Relaxed crystal structures

Hf(CN2)2 (R-3), relaxed in r2SCAN:
{"group": "R-3", "cell": {"a": 6.016, "c": 29.682}, "sites": [["Hf", "3a", 0, 0, 0], ["Hf", "6c", 0, 0, 0.1673], ["C", "18f", 0.3137, 0.0436, 0.0837], ["N", "18f", 0.2835, -0.0023, 0.0446], ["N", "18f", 0.3362, 0.0933, 0.1252]]}

Si(CN2)2 (I4122), relaxed in r2SCAN:
{"group": "I4_122", "cell": {"a": 8.364, "c": 30.856}, "sites": [["Si", "8c", 0, 0, 0.0713], ["C", "8e", -0.1163, 0.1163, 0], ["C", "8f", 0.092, 0.25, 0.125], ["N", "16g", -0.1369, 0.0954, 0.0386], ["N", "16g", 0.0991, 0.1319, 0.1026]]}

Th(CN2)2 (R-3), relaxed in r2SCAN:
{"group": "R-3", "cell": {"a": 6.864, "c": 31.882}, "sites": [["Th", "3a", 0, 0, 0], ["Th", "6c", 0, 0, 0.1676], ["C", "18f", 0.3114, 0.0726, 0.0857], ["N", "18f", 0.2851, 0.0376, 0.0489], ["N", "18f", 0.3348, 0.1091, 0.1246]]}

Sc2(CN2)3 (P63/mcm), relaxed in r2SCAN:
{"group": "P6_3/mcm", "cell": {"a": 5.958, "c": 9.916}, "sites": [["Sc", "4d", "1/3", "2/3", 0], ["C", "6g", 0.4022, 0, 0.25], ["N", "12k", 0.4049, 0, 0.1269]]}

Sc2(CN2)3 (Pm), relaxed in r2SCAN:
{"group": "Pm", "cell": {"a": 10.262, "b": 9.779, "c": 11.613, "beta": 89.08}, "sites": [["Sc", "2c", 0, 0.2494, 0], ["Sc", "2c", 0.3308, 0.2503, 0.005], ["Sc", "2c", 0.6546, 0.2531, -0.0089], ["Sc", "2c", 0.1856, 0.2488, 0.7314], ["Sc", "2c", 0.823, 0.2494, 0.7281], ["Sc", "2c", 0.0163, 0.2497, 0.4773], ["Sc", "2c", 0.8132, 0.2512, 0.2568], ["C", "1a", 0.832, 0, 0.074], ["C", "1a", 0.155, 0, 0.061], ["C", "1a", 0.4987, 0, 0.0527], ["C", "1a", 0.9732, 0, 0.3279], ["C", "1a", 0.6698, 0, 0.3058], ["C", "1a", 0.1534, 0, 0.5829], ["C", "1a", 0.8578, 0, 0.5835], ["C", "1a", -0.0019, 0, 0.8314], ["C", "1a", 0.3081, 0, 0.8371], ["C", "1a", 0.693, 0, 0.8394], ["C", "1b", 0.9747, 0.5, 0.1451], ["C", "1b", 0.6804, 0.5, 0.1444], ["C", "1b", 0.3104, 0.5, 0.1407], ["C", "1b", 0.8541, 0.5, 0.4037], ["C", "1b", 0.1564, 0.5, 0.4205], ["C", "1b", 0.0031, 0.5, 0.6624], ["C", "1b", 0.3228, 0.5, 0.6766], ["C", "1b", 0.6866, 0.5, 0.6713], ["C", "1b", 0.1567, 0.5, 0.9099], ["C", "1b", 0.8345, 0.5, 0.9077], ["C", "1b", 0.4984, 0.5, 0.9302], ["N", "2c", 0.8323, 0.1255, 0.0737], ["N", "2c", 0.1551, 0.1248, 0.0607], ["N", "2c", 0.4986, 0.1246, 0.0517], ["N", "2c", 0.9736, 0.1249, 0.3275], ["N", "2c", 0.6711, 0.1247, 0.3045], ["N", "2c", 0.1528, 0.1247, 0.5827], ["N", "2c", 0.8592, 0.1249, 0.5837], ["N", "2c", -0.0023, 0.1259, 0.8317], ["N", "2c", 0.3075, 0.125, 0.8382], ["N", "2c", 0.6942, 0.1248, 0.8404], ["N", "2c", 0.9727, 0.375, 0.144], ["N", "2c", 0.6821, 0.3751, 0.1437], ["N", "2c", 0.3104, 0.3754, 0.138], ["N", "2c", 0.8542, 0.3752, 0.4037], ["N", "2c", 0.1544, 0.3754, 0.4214], ["N", "2c", 0.0027, 0.3743, 0.6634], ["N", "2c", 0.3215, 0.3756, 0.678], ["N", "2c", 0.6883, 0.3755, 0.6721], ["N", "2c", 0.156, 0.3745, 0.9095], ["N", "2c", 0.8349, 0.3743, 0.9077], ["N", "2c", 0.4985, 0.3751, 0.9309]]}

BeCN2 (I4122), relaxed in r2SCAN:
{"group": "I4_122", "cell": {"a": 4.999, "c": 18.18}, "sites": [["Be", "8c", 0, 0, 0.1329], ["C", "8d", 0.1829, 0.1829, 0], ["N", "16g", 0.0983, 0.2495, 0.06]]}

BeCN2 (Fddd), relaxed in r2SCAN:
{"group": "Fddd", "origin": 1, "cell": {"a": 6.424, "b": 6.969, "c": 16.92}, "sites": [["Be", "16g", 0, 0, 0.1275], ["C", "16e", 0.2255, 0, 0], ["N", "32h", 0.2196, 0.0456, 0.0694]]}

BeCN2 (P63cm), relaxed in r2SCAN:
{"group": "P6_3cm", "cell": {"a": 7.25, "c": 4.264}, "sites": [["Be", "6c", 0.2234, 0, 0], ["C", "6c", 0.4138, 0, 0.5019], ["N", "6c", 0.4303, 0, 0.1775], ["N", "6c", 0.242, 0, 0.6161]]}

BeCN2 (P-3c1), relaxed in r2SCAN:
{"group": "P-3c1", "cell": {"a": 12.297, "c": 4.279}, "sites": [["Be", "12g", 0.6006, 0.0746, 0.4364], ["C", "12g", 0.7239, 0.1782, 0.9343], ["N", "12g", 0.7327, 0.1803, 0.6096], ["N", "12g", 0.6178, 0.0894, 0.0543]]}

BeCN2 (Pbcm), relaxed in r2SCAN:
{"group": "Pbcm", "cell": {"a": 5.23, "b": 4.317, "c": 6.581}, "sites": [["Be", "4d", 0.3757, 0.9082, 0.25], ["C", "4d", 0.1154, 0.4222, 0.25], ["N", "4d", 0.1048, 0.0965, 0.25], ["N", "4d", 0.3422, 0.5479, 0.25]]}

BeCN2 (P21/c), relaxed in r2SCAN:
{"group": "P2_1/c", "cell": {"a": 5.104, "b": 4.27, "c": 5.875, "beta": 109.72}, "sites": [["Be", "4e", 0.4262, 0.1821, 0.3424], ["C", "4e", 0.1235, 0.6804, 0.2758], ["N", "4e", 0.1107, 0.3556, 0.268], ["N", "4e", 0.3776, 0.7988, 0.33]]}
